Relaxed structures: Pm-3m PbTiO3(110) on P212121 Ag2GeO3(001)

3 cells of PbTiO3(110) on 2 of Ag2GeO3(001), with [1-11] along [010]; the film is strained by +1.8% and −3.4% in the plane and +0.8% along its normal. The learned potential PET-MAD placed the film on the substrate, for up to three pairs of terminations. DFT then relaxed up to 6 Å on each side of the interface, with the rest of the substrate held and the rest of the film rigid, and the same atoms of each slab alone.

The interface (40 Ag, 20 Ge, 123 O, 21 Pb and 21 Ti atoms), relaxed in r2SCAN+rVV10:
225
Lattice="0 6.9306 0 -9.3033 0 0 0 0 60.48" pbc="T T F"
O -8.188 6.432 7.465
O -3.536 6.432 7.465
Ag -7.013 1.195 8.099
Ag -2.361 1.195 8.099
Ag -4.698 2.594 8.86
Ag -0.046 2.594 8.86
Ge -8.987 6.095 8.918
Ge -4.335 6.095 8.918
O -5.495 4.724 8.96
O -0.843 4.724 8.96
O -5.153 0.563 9.576
O -0.502 0.563 9.576
O -7.303 2.812 9.861
O -2.651 2.812 9.861
Ge -6.684 4.372 10.262
Ge -2.032 4.372 10.262
O -7.894 5.654 10.299
O -3.243 5.654 10.299
Ag -6.518 0.801 11.147
Ag -1.866 0.801 11.147
O -5.984 4.382 11.882
O -1.332 4.382 11.882
Ag -9.178 2.71 12.092
Ag -4.527 2.71 12.092
Ag -4.667 6.12 12.532
Ag -0.016 6.12 12.532
O -7.904 0.975 12.744
O -3.252 0.975 12.744
Ag -7.399 4.347 13.645
Ag -2.747 4.347 13.645
Ge -7.084 0.901 14.29
Ge -2.432 0.901 14.29
O -5.938 2.278 14.324
O -1.286 2.278 14.324
O -6.29 6.319 14.549
O -1.638 6.319 14.549
O -8.616 4.077 15.375
O -3.964 4.077 15.375
O -8.264 1.187 15.6
O -3.612 1.187 15.6
Ge -4.758 2.564 15.634
Ge -0.106 2.564 15.634
Ag -5.073 6.049 16.278
Ag -0.421 6.049 16.278
O -5.578 2.49 17.179
O -0.927 2.49 17.179
Ag -7.064 4.202 17.329
Ag -2.413 4.202 17.329
Ag -6.891 0.737 17.839
Ag -2.239 0.737 17.839
O -8.377 5.955 17.989
O -3.725 5.955 17.989
Ag -8.882 2.583 18.89
Ag -4.231 2.583 18.89
Ge -9.197 6.029 19.534
Ge -4.545 6.029 19.534
O -5.691 4.653 19.568
O -1.039 4.653 19.568
O -5.34 0.612 19.793
O -0.688 0.612 19.793
O -7.665 2.853 20.619
O -3.014 2.853 20.619
O -8.017 5.743 20.844
O -3.365 5.743 20.844
Ge -6.871 4.367 20.878
Ge -2.22 4.367 20.878
Ag -6.556 0.882 21.523
Ag -1.905 0.882 21.523
O -6.051 4.44 22.424
O -1.399 4.44 22.424
Ag -9.216 2.728 22.574
Ag -4.565 2.728 22.574
Ag -4.739 6.194 23.083
Ag -0.087 6.194 23.083
O -7.904 0.975 23.233
O -3.252 0.975 23.233
Ag -7.399 4.347 24.134
Ag -2.747 4.347 24.134
Ge -7.084 0.901 24.779
Ge -2.432 0.901 24.779
O -5.938 2.278 24.812
O -1.286 2.278 24.812
O -6.29 6.319 25.038
O -1.638 6.319 25.038
O -8.616 4.077 25.863
O -3.964 4.077 25.863
O -8.264 1.187 26.089
O -3.612 1.187 26.089
Ge -4.758 2.564 26.122
Ge -0.106 2.564 26.122
Ag -5.073 6.049 26.767
Ag -0.421 6.049 26.767
O -5.634 2.475 27.631
O -1.01 2.496 27.617
Ag -7.022 4.249 27.844
Ag -2.398 4.264 27.868
Ag -6.897 0.689 28.355
Ag -2.225 0.709 28.373
O -8.401 5.904 28.522
O -3.733 5.96 28.544
Ag -8.911 2.639 29.216
Ag -4.256 2.6 29.273
Ge -9.136 6.022 30.111
Ge -4.524 6.038 30.106
O -5.599 4.633 30.197
O -5.343 0.605 30.325
O -0.578 0.634 30.287
O -1.003 4.695 30.276
O -7.556 2.851 30.804
O -2.954 2.878 30.907
Ge -6.83 4.288 31.436
O -7.914 5.7 31.365
Ge -2.275 4.359 31.482
O -3.392 5.738 31.456
Ag -2.001 0.75 31.899
Ag -6.791 0.851 31.919
Ag -0.093 2.671 32.192
Ag -4.696 2.511 32.385
O -1.711 4.104 33.12
O -6.29 4.152 33.098
O -3.194 1.301 33.577
O -7.917 1.666 33.56
O -0.241 6.403 33.626
Pb -7.302 6.071 34.529
Ti -0.956 5.175 34.659
Pb -0.894 1.498 34.81
O -8.666 4.045 34.815
O -5.577 1.647 34.873
Ti -7.165 2.67 34.884
Ti -3.992 0.587 35.032
O -2.648 6.042 34.957
Pb -3.978 4.068 35.059
O -4.955 6.135 36.078
O -1.739 3.775 36.173
O -6.412 3.946 36.209
O -7.977 1.676 36.272
O -0.249 6.26 36.294
O -3.252 1.505 36.376
O -4.074 3.897 37.508
Pb -8.656 4.094 37.466
Ti -5.609 5.198 37.593
O -7.207 6.198 37.649
Ti -8.681 0.513 37.661
O -0.975 1.584 37.743
Pb -5.585 1.846 37.747
Ti -2.408 2.865 37.663
Pb -2.389 6.342 37.681
O -6.352 3.886 38.998
O -1.766 3.976 39.037
O -4.838 6.24 39.005
O -7.915 1.582 39.074
O -3.315 1.669 39.078
O -0.189 6.253 39.056
Ti -4.052 0.506 40.439
O -5.603 1.661 40.439
Pb -0.951 1.661 40.439
Ti -7.154 2.817 40.439
O -8.704 3.972 40.439
Pb -4.052 3.972 40.439
Ti -0.951 5.127 40.439
Pb -7.154 6.282 40.439
O -2.502 6.282 40.439
O -7.929 1.661 41.839
O -3.277 1.661 41.839
O -6.378 3.972 41.839
O -1.727 3.972 41.839
O -4.828 6.282 41.839
O -0.176 6.282 41.839
Ti -8.704 0.506 43.238
Pb -5.603 1.661 43.238
O -0.951 1.661 43.238
Ti -2.502 2.817 43.238
Pb -8.704 3.972 43.238
O -4.052 3.972 43.238
Ti -5.603 5.127 43.238
O -7.154 6.282 43.238
Pb -2.502 6.282 43.238
O -7.929 1.661 44.638
O -3.277 1.661 44.638
O -6.378 3.972 44.638
O -1.727 3.972 44.638
O -4.828 6.282 44.638
O -0.176 6.282 44.638
Ti -4.052 0.506 46.038
O -5.603 1.661 46.038
Pb -0.951 1.661 46.038
Ti -7.154 2.817 46.038
O -8.704 3.972 46.038
Pb -4.052 3.972 46.038
Ti -0.951 5.127 46.038
Pb -7.154 6.282 46.038
O -2.502 6.282 46.038
O -7.929 1.661 47.438
O -3.277 1.661 47.438
O -6.378 3.972 47.438
O -1.727 3.972 47.438
O -4.828 6.282 47.438
O -0.176 6.282 47.438
Pb -5.497 1.918 48.684
Pb -8.598 4.228 48.684
Pb -2.396 6.538 48.684
O -0.97 1.611 48.776
O -4.071 3.921 48.776
O -7.172 6.231 48.776
Ti -8.643 0.678 48.921
Ti -2.44 2.988 48.921
Ti -5.541 5.298 48.921
O -3.3 1.609 50.139
O -6.401 3.919 50.139
O -0.199 6.229 50.139
O -8.002 1.563 50.397
O -1.8 3.874 50.397
O -4.901 6.184 50.397
Ti -4.026 0.603 51.416
Ti -7.127 2.913 51.416
Ti -0.925 5.223 51.416
O -5.574 1.72 51.627
O -8.675 4.031 51.627
O -2.473 6.341 51.627
Pb -1.15 1.191 52.496
Pb -4.251 3.501 52.496
Pb -7.352 5.811 52.496
O -3.36 1.45 53.012
O -6.461 3.76 53.012
O -0.259 6.07 53.012

The strained slab of Pm-3m PbTiO3(110) alone (63 O, 21 Pb and 21 Ti atoms), relaxed in r2SCAN+rVV10:
105
Lattice="0 6.9306 0 -9.3033 0 0 0 0 33.6" pbc="T T F"
O -7.809 2.024 6.959
Pb -7.076 6.928 7.067
O -3.231 1.431 7.164
O -9.284 6.597 7.433
Pb -0.912 1.771 7.732
O -2.545 5.989 8.336
O -8.721 4.04 8.422
Ti -3.946 0.63 8.524
O -5.72 1.427 8.486
Ti -7.314 2.711 8.635
Ti -0.74 5.384 8.592
Pb -3.918 4.101 8.67
O -1.763 3.796 9.732
O -4.799 6.043 9.735
O -8.186 1.617 9.786
O -3.245 1.515 9.941
O -6.389 3.834 9.857
O -0.318 6.186 10.125
Ti -2.387 2.889 11.219
O -4.077 3.828 11.157
Ti -5.619 5.221 11.166
Ti -8.7 0.565 11.313
Pb -5.519 1.857 11.326
Pb -8.622 4.142 11.306
O -7.196 6.206 11.264
O -1.001 1.565 11.448
Pb -2.519 6.451 11.374
O -6.385 3.883 12.635
O -1.751 3.974 12.642
O -4.829 6.199 12.636
O -7.921 1.609 12.671
O -3.328 1.619 12.682
O -0.136 6.248 12.737
Ti -4.058 0.502 14.07
O -5.608 1.657 14.07
Pb -0.956 1.657 14.07
Ti -7.159 2.812 14.07
O -8.709 3.967 14.07
Pb -4.058 3.967 14.07
Ti -0.956 5.122 14.07
Pb -7.159 6.277 14.07
O -2.507 6.277 14.07
O -7.934 1.657 15.47
O -3.282 1.657 15.47
O -6.383 3.967 15.47
O -1.732 3.967 15.47
O -4.833 6.277 15.47
O -0.181 6.277 15.47
Ti -8.709 0.502 16.869
Pb -5.608 1.657 16.869
O -0.956 1.657 16.869
Ti -2.507 2.812 16.869
Pb -8.709 3.967 16.869
O -4.058 3.967 16.869
Ti -5.608 5.122 16.869
O -7.159 6.277 16.869
Pb -2.507 6.277 16.869
O -7.934 1.657 18.269
O -3.282 1.657 18.269
O -6.383 3.967 18.269
O -1.732 3.967 18.269
O -4.833 6.277 18.269
O -0.181 6.277 18.269
Ti -4.058 0.502 19.669
O -5.608 1.657 19.669
Pb -0.956 1.657 19.669
Ti -7.159 2.812 19.669
O -8.709 3.967 19.669
Pb -4.058 3.967 19.669
Ti -0.956 5.122 19.669
Pb -7.159 6.277 19.669
O -2.507 6.277 19.669
O -7.934 1.657 21.069
O -3.282 1.657 21.069
O -6.383 3.967 21.069
O -1.732 3.967 21.069
O -4.833 6.277 21.069
O -0.181 6.277 21.069
Pb -5.502 1.914 22.315
Pb -8.603 4.224 22.315
Pb -2.401 6.534 22.315
O -0.975 1.606 22.407
O -4.076 3.917 22.407
O -7.178 6.227 22.407
Ti -8.648 0.673 22.552
Ti -2.445 2.983 22.552
Ti -5.546 5.294 22.552
O -3.305 1.605 23.77
O -6.406 3.915 23.77
O -0.204 6.225 23.77
O -8.008 1.559 24.028
O -1.805 3.869 24.028
O -4.907 6.179 24.028
Ti -4.031 0.599 25.047
Ti -7.132 2.909 25.047
Ti -0.93 5.219 25.047
O -5.579 1.716 25.258
O -8.68 4.026 25.258
O -2.478 6.337 25.258
Pb -1.155 1.186 26.126
Pb -4.256 3.497 26.126
Pb -7.358 5.807 26.126
O -3.365 1.445 26.643
O -6.466 3.755 26.643
O -0.264 6.066 26.643
